Relaxed surfaces of O3RaSn (Pm-3m)

Miller indices refer to the conventional cell with roughly a = 4.2 Å. A slab's termination, or an adsorbate's site, needn't be the most stable one. Unless it was free, the lattice is the bulk crystal's, which may come from another functional.

A (100) slab with RaO beyond the crystal's formula (O10Ra4Sn3), relaxed in r2SCAN+rVV10:
17
Lattice="4.1665 0 0 0 4.1665 0 0 0 28.4196" pbc="T T F"
Ra 0 0 8.033
O 2.083 2.083 7.99
O 2.083 0 10.034
O 0 2.083 10.034
Sn 2.083 2.083 10.027
Ra 0 0 12.135
O 2.083 2.083 12.126
O 2.083 0 14.21
O 0 2.083 14.21
Sn 2.083 2.083 14.21
Ra 0 0 16.284
O 2.083 2.083 16.294
O 2.083 0 18.385
O 0 2.083 18.385
Sn 2.083 2.083 18.393
Ra 0 0 20.386
O 2.083 2.083 20.43

A (100) slab with Sn2 beyond the crystal's formula (O18Ra6Sn8), relaxed in r2SCAN+rVV10:
32
Lattice="5.8924 0 0 0 5.8924 0 0 0 28.4196" pbc="T T F"
Sn 3.056 0 7.848
Sn 5.783 2.946 7.848
O 4.419 1.473 8.101
O 4.419 4.419 8.101
O 2.837 0 10.045
O 0.109 2.946 10.045
Ra 5.868 0 10.066
Ra 2.971 2.946 10.066
Sn 2.929 0 12.123
O 4.419 1.473 12.082
Sn 0.017 2.946 12.123
O 4.419 4.419 12.082
O 1.473 1.473 12.161
O 1.473 4.419 12.161
Ra 0 0 14.21
O 2.946 0 14.21
O 0 2.946 14.21
Ra 2.946 2.946 14.21
Sn 2.963 0 16.297
O 1.473 1.473 16.338
O 4.419 1.473 16.259
Sn 5.875 2.946 16.297
O 1.473 4.419 16.338
O 4.419 4.419 16.259
Ra 0.025 0 18.353
O 3.056 0 18.375
Ra 2.921 2.946 18.353
O 5.783 2.946 18.375
O 1.473 1.473 20.318
O 1.473 4.419 20.318
Sn 2.837 0 20.571
Sn 0.11 2.946 20.571
